Relaxed structures from a DFT study of Ni(CO)4 adsorbed on Ni-terminated δ-Ni2Si(100) (axes b < a < c)

They can include metastable forms and reference structures, such as a clean host or a free molecule. Learned potentials proposed many of the starting structures, and made any amorphous part.

A slab (C4Ni49O4Si24), relaxed in rev-vdW-DF2 with the first 32 atoms held:
81
Lattice="10.2355 0 0 -0.551 10.2207 0 0 0 25" pbc="T T F"
Ni 0.311 1.679 6
Ni 7.85 4.234 6
Ni 5.154 6.789 6
Ni 2.457 9.344 6
Ni 4.737 0.949 6.646
Ni 2.041 3.504 6.646
Ni 9.58 6.059 6.646
Ni 6.883 8.614 6.646
Si 9.008 0.055 6.872
Si 6.311 2.61 6.872
Si 3.615 5.165 6.872
Si 0.918 7.72 6.872
Si 2.542 1.332 7.232
Si -0.155 3.887 7.232
Si 7.384 6.443 7.232
Si 4.687 8.998 7.232
Ni 8.507 2.226 7.459
Ni 5.81 4.782 7.459
Ni 3.114 7.337 7.459
Ni 0.417 9.892 7.459
Ni 6.777 0.401 8.104
Ni 4.081 2.956 8.104
Ni 1.384 5.511 8.104
Ni 8.923 8.067 8.104
Ni 0.762 2.154 8.508
Ni 8.3 4.709 8.508
Ni 5.604 7.264 8.508
Ni 2.907 9.819 8.508
Ni 9.268 0.329 9.154
Ni 6.571 2.884 9.154
Ni 3.874 5.439 9.154
Ni 1.178 7.994 9.154
Si 4.991 1.215 9.263
Si 2.297 3.79 9.343
Si 7.154 8.881 9.336
Si 9.842 6.33 9.36
Si 6.061 5.051 9.694
Si 8.729 2.47 9.8
Si 3.344 7.569 9.8
Si 0.654 10.14 9.791
Ni 2.791 1.607 9.91
Ni 0.074 4.124 9.946
Ni 7.627 6.693 9.938
Ni 4.927 9.235 9.897
Ni 1.778 5.961 10.534
Ni 9.352 8.504 10.534
Ni 7.213 0.809 10.556
Ni 4.553 3.532 10.658
Ni 0.328 1.711 11.062
Ni 7.765 4.275 11.071
Ni 5.185 6.692 11.066
Ni 2.499 9.388 11.064
Ni 4.722 0.928 11.457
Ni 2.053 3.465 11.577
Ni 9.554 5.995 11.592
Ni 6.828 8.574 11.564
Si 6.259 2.57 11.963
Si 2.509 1.294 12.219
Si 3.576 5.087 12.228
Si 7.374 6.412 12.245
Ni 3.07 7.295 12.213
Si 4.656 8.94 12.206
Ni 0.385 9.842 12.23
Si 8.38 10.193 12.222
Ni 8.47 2.203 12.275
Si -0.158 3.844 12.277
Si 0.832 7.619 12.298
Ni 5.841 4.762 12.748
Ni 6.694 0.347 12.937
Ni 1.372 5.445 12.899
Ni 8.871 8.023 12.882
Ni 4.043 2.831 13.008
Ni 6.109 2.338 14.298
C 5.74 5.472 14.373
C 6.418 0.411 14.739
C 4.204 2.582 14.827
O 5.621 5.961 15.408
C 7.059 3.021 15.654
O 5.826 10.084 15.769
O 3.682 2.561 15.87
O 7.732 3.47 16.467

A slab (C4Ni49O4Si24), relaxed in rev-vdW-DF2 with the first 32 atoms held:
81
Lattice="10.2355 0 0 -0.551 10.2207 0 0 0 25" pbc="T T F"
Ni 0.311 1.679 6
Ni 7.85 4.234 6
Ni 5.154 6.789 6
Ni 2.457 9.344 6
Ni 4.737 0.949 6.646
Ni 2.041 3.504 6.646
Ni 9.58 6.059 6.646
Ni 6.883 8.614 6.646
Si 9.008 0.055 6.872
Si 6.311 2.61 6.872
Si 3.615 5.165 6.872
Si 0.918 7.72 6.872
Si 2.542 1.332 7.232
Si -0.155 3.887 7.232
Si 7.384 6.443 7.232
Si 4.687 8.998 7.232
Ni 8.507 2.226 7.459
Ni 5.81 4.782 7.459
Ni 3.114 7.337 7.459
Ni 0.417 9.892 7.459
Ni 6.777 0.401 8.104
Ni 4.081 2.956 8.104
Ni 1.384 5.511 8.104
Ni 8.923 8.067 8.104
Ni 0.762 2.154 8.508
Ni 8.3 4.709 8.508
Ni 5.604 7.264 8.508
Ni 2.907 9.819 8.508
Ni 9.268 0.329 9.154
Ni 6.571 2.884 9.154
Ni 3.874 5.439 9.154
Ni 1.178 7.994 9.154
Si 5.007 1.223 9.32
Si 2.3 3.788 9.322
Si 9.842 6.335 9.345
Si 7.145 8.891 9.344
Si 6.051 5.037 9.708
Si 8.72 2.473 9.802
Si 3.348 7.564 9.802
Si 0.649 10.136 9.791
Ni 2.799 1.603 9.891
Ni 0.071 4.129 9.921
Ni 7.62 6.691 9.909
Ni 4.917 9.236 9.92
Ni 7.208 0.81 10.533
Ni 1.772 5.963 10.534
Ni 9.338 8.503 10.532
Ni 4.595 3.499 10.692
Ni 0.342 1.72 11.049
Ni 2.499 9.379 11.049
Ni 7.731 4.262 11.097
Ni 5.188 6.677 11.094
Ni 4.719 0.945 11.534
Ni 2.037 3.483 11.537
Ni 9.537 5.991 11.568
Ni 6.819 8.569 11.567
Si 2.505 1.294 12.176
Ni 8.462 2.187 12.213
Si -0.176 3.842 12.248
Si 7.357 6.415 12.205
Ni 3.076 7.292 12.214
Si 4.646 8.976 12.246
Ni 0.376 9.846 12.211
Si 6.223 2.576 12.274
Si 3.576 5.077 12.266
Si 0.832 7.623 12.274
Si 8.368 10.185 12.272
Ni 5.825 4.812 12.793
Ni 6.714 0.368 12.878
Ni 1.351 5.445 12.881
Ni 8.871 8.012 12.872
Ni 3.978 2.849 13.032
C 6.27 5.332 14.548
C 3.662 2.405 14.774
Ni 5.066 3.879 15.034
O 6.888 6.086 15.2
O 3.105 1.757 15.569
C 6.282 2.834 15.873
C 3.966 4.908 16.032
O 7.045 2.2 16.45
O 3.292 5.552 16.7

A slab (C4Ni49O4Si24), relaxed in rev-vdW-DF2 with the first 32 atoms held:
81
Lattice="10.2355 0 0 -0.551 10.2207 0 0 0 25" pbc="T T F"
Ni 0.311 1.679 6
Ni 7.85 4.234 6
Ni 5.154 6.789 6
Ni 2.457 9.344 6
Ni 4.737 0.949 6.646
Ni 2.041 3.504 6.646
Ni 9.58 6.059 6.646
Ni 6.883 8.614 6.646
Si 9.008 0.055 6.872
Si 6.311 2.61 6.872
Si 3.615 5.165 6.872
Si 0.918 7.72 6.872
Si 2.542 1.332 7.232
Si -0.155 3.887 7.232
Si 7.384 6.443 7.232
Si 4.687 8.998 7.232
Ni 8.507 2.226 7.459
Ni 5.81 4.782 7.459
Ni 3.114 7.337 7.459
Ni 0.417 9.892 7.459
Ni 6.777 0.401 8.104
Ni 4.081 2.956 8.104
Ni 1.384 5.511 8.104
Ni 8.923 8.067 8.104
Ni 0.762 2.154 8.508
Ni 8.3 4.709 8.508
Ni 5.604 7.264 8.508
Ni 2.907 9.819 8.508
Ni 9.268 0.329 9.154
Ni 6.571 2.884 9.154
Ni 3.874 5.439 9.154
Ni 1.178 7.994 9.154
Si 4.994 1.211 9.251
Si 2.293 3.782 9.314
Si 9.836 6.339 9.359
Si 7.152 8.882 9.358
Si 6.064 5.051 9.687
Si 8.732 2.47 9.792
Si 3.345 7.567 9.793
Si 0.644 10.135 9.794
Ni 2.789 1.595 9.889
Ni 0.072 4.134 9.925
Ni 7.625 6.695 9.945
Ni 4.924 9.234 9.905
Ni 9.34 8.509 10.54
Ni 7.224 0.787 10.569
Ni 4.554 3.497 10.618
Ni 1.761 5.959 10.567
Ni 0.37 1.739 11.042
Ni 7.765 4.302 11.088
Ni 5.209 6.692 11.081
Ni 2.488 9.387 11.058
Ni 4.722 0.931 11.45
Ni 2.07 3.474 11.544
Ni 9.567 6.009 11.598
Ni 6.825 8.591 11.6
Si 6.293 2.615 11.927
Si 3.613 5.104 12.088
Si 2.526 1.293 12.203
Ni 8.505 2.21 12.2
Ni 3.09 7.309 12.19
Si 4.658 8.97 12.216
Ni 0.361 9.867 12.222
Si -0.131 3.865 12.251
Si 7.368 6.419 12.259
Si 0.847 7.645 12.288
Si 8.344 10.196 12.319
Ni 5.829 4.807 12.826
Ni 6.659 0.433 12.941
Ni 1.405 5.459 12.945
Ni 8.882 8.026 12.89
Ni 4.129 2.787 12.97
C 5.05 2.119 14.414
C 5.884 5.483 14.543
O 5.756 1.185 14.697
Ni 4.653 3.89 15.067
C 3.018 4.637 15.081
O 1.927 5.051 15.085
O 6.218 6.327 15.278
C 5.387 3.648 16.679
O 5.818 3.471 17.726

A slab (C4Ni49O4Si24), relaxed in rev-vdW-DF2 with the first 32 atoms held:
81
Lattice="10.2355 0 0 -0.551 10.2207 0 0 0 25" pbc="T T F"
Ni 0.311 1.679 6
Ni 7.85 4.234 6
Ni 5.154 6.789 6
Ni 2.457 9.344 6
Ni 4.737 0.949 6.646
Ni 2.041 3.504 6.646
Ni 9.58 6.059 6.646
Ni 6.883 8.614 6.646
Si 9.008 0.055 6.872
Si 6.311 2.61 6.872
Si 3.615 5.165 6.872
Si 0.918 7.72 6.872
Si 2.542 1.332 7.232
Si -0.155 3.887 7.232
Si 7.384 6.443 7.232
Si 4.687 8.998 7.232
Ni 8.507 2.226 7.459
Ni 5.81 4.782 7.459
Ni 3.114 7.337 7.459
Ni 0.417 9.892 7.459
Ni 6.777 0.401 8.104
Ni 4.081 2.956 8.104
Ni 1.384 5.511 8.104
Ni 8.923 8.067 8.104
Ni 0.762 2.154 8.508
Ni 8.3 4.709 8.508
Ni 5.604 7.264 8.508
Ni 2.907 9.819 8.508
Ni 9.268 0.329 9.154
Ni 6.571 2.884 9.154
Ni 3.874 5.439 9.154
Ni 1.178 7.994 9.154
Si 2.305 3.771 9.315
Si 9.828 6.329 9.25
Si 5.003 1.22 9.359
Si 7.136 8.898 9.357
Si 3.368 7.604 9.687
Si 8.738 2.467 9.794
Si 6.028 5.025 9.794
Si 0.648 10.13 9.792
Ni 2.776 1.572 9.926
Ni 0.095 4.148 9.889
Ni 7.607 6.691 9.905
Ni 4.926 9.252 9.945
Ni 7.196 0.841 10.54
Ni 4.507 3.357 10.567
Ni 1.899 6.013 10.619
Ni 9.284 8.534 10.569
Ni 0.368 1.741 11.042
Ni 7.891 4.267 11.058
Ni 5.051 6.839 11.082
Ni 2.528 9.264 11.087
Ni 9.563 6.043 11.449
Ni 2.01 3.532 11.545
Ni 4.688 0.933 11.598
Ni 6.861 8.555 11.6
Si 0.923 7.703 11.926
Si 3.552 5.161 12.093
Ni 8.485 2.169 12.222
Si -0.193 3.87 12.203
Ni 5.782 4.757 12.191
Si 7.358 6.411 12.215
Ni 0.4 9.889 12.2
Si 2.518 1.355 12.252
Si 6.24 2.535 12.287
Si 4.663 8.979 12.258
Si 8.384 10.157 12.318
Ni 3.134 7.36 12.829
Ni 6.739 0.357 12.89
Ni 4.028 2.974 12.946
Ni 8.96 7.949 12.941
Ni 1.211 5.55 12.969
C 0.491 6.432 14.413
C 3.782 7.479 14.551
O 9.754 7.085 14.695
O 3.606 3.483 15.09
C 3.127 4.547 15.085
Ni 2.276 6.131 15.071
O 4.585 7.884 15.299
C 1.981 6.841 16.684
O 1.769 7.255 17.731

A slab (C4Ni49O4Si24), relaxed in rev-vdW-DF2 with the first 32 atoms held:
81
Lattice="10.2355 0 0 -0.551 10.2207 0 0 0 25" pbc="T T F"
Ni 0.311 1.679 6
Ni 7.85 4.234 6
Ni 5.154 6.789 6
Ni 2.457 9.344 6
Ni 4.737 0.949 6.646
Ni 2.041 3.504 6.646
Ni 9.58 6.059 6.646
Ni 6.883 8.614 6.646
Si 9.008 0.055 6.872
Si 6.311 2.61 6.872
Si 3.615 5.165 6.872
Si 0.918 7.72 6.872
Si 2.542 1.332 7.232
Si -0.155 3.887 7.232
Si 7.384 6.443 7.232
Si 4.687 8.998 7.232
Ni 8.507 2.226 7.459
Ni 5.81 4.782 7.459
Ni 3.114 7.337 7.459
Ni 0.417 9.892 7.459
Ni 6.777 0.401 8.104
Ni 4.081 2.956 8.104
Ni 1.384 5.511 8.104
Ni 8.923 8.067 8.104
Ni 0.762 2.154 8.508
Ni 8.3 4.709 8.508
Ni 5.604 7.264 8.508
Ni 2.907 9.819 8.508
Ni 9.268 0.329 9.154
Ni 6.571 2.884 9.154
Ni 3.874 5.439 9.154
Ni 1.178 7.994 9.154
Si 4.993 1.235 9.344
Si 9.851 6.326 9.335
Si 7.136 8.881 9.263
Si 2.303 3.774 9.36
Si 8.758 2.496 9.694
Si 6.041 5.014 9.8
Si 3.351 7.585 9.791
Si 0.639 10.135 9.8
Ni 2.771 1.569 9.946
Ni 0.088 4.138 9.938
Ni 7.623 6.679 9.897
Ni 4.936 9.273 9.91
Ni 4.475 3.405 10.534
Ni 1.814 5.949 10.534
Ni 9.359 8.475 10.556
Ni 7.25 0.978 10.659
Ni 0.226 1.72 11.071
Ni 7.881 4.136 11.067
Ni 5.196 6.833 11.063
Ni 2.473 9.376 11.062
Ni 6.868 8.594 11.457
Ni 4.75 0.909 11.578
Ni 2.015 3.44 11.592
Ni 9.524 6.019 11.563
Si 8.956 0.015 11.962
Si 6.273 2.532 12.23
Si -0.166 3.857 12.245
Ni 5.766 4.74 12.213
Si 7.353 6.384 12.206
Ni 3.081 7.287 12.23
Si 0.841 7.637 12.22
Si 4.655 8.959 12.219
Si 2.539 1.288 12.278
Si 3.528 5.064 12.298
Ni 0.38 9.868 12.276
Ni 8.538 2.206 12.75
Ni 4.069 2.89 12.899
Ni 1.331 5.468 12.882
Ni 8.84 8.012 12.937
Ni 6.739 0.275 13.009
Ni 8.259 10.002 14.296
C 8.439 2.921 14.373
C 8.572 8.079 14.741
C 6.901 0.019 14.827
O 8.321 3.413 15.407
C 9.759 0.469 15.651
O 8.538 7.531 15.772
O 5.833 10.213 15.872
O 0.197 0.92 16.462
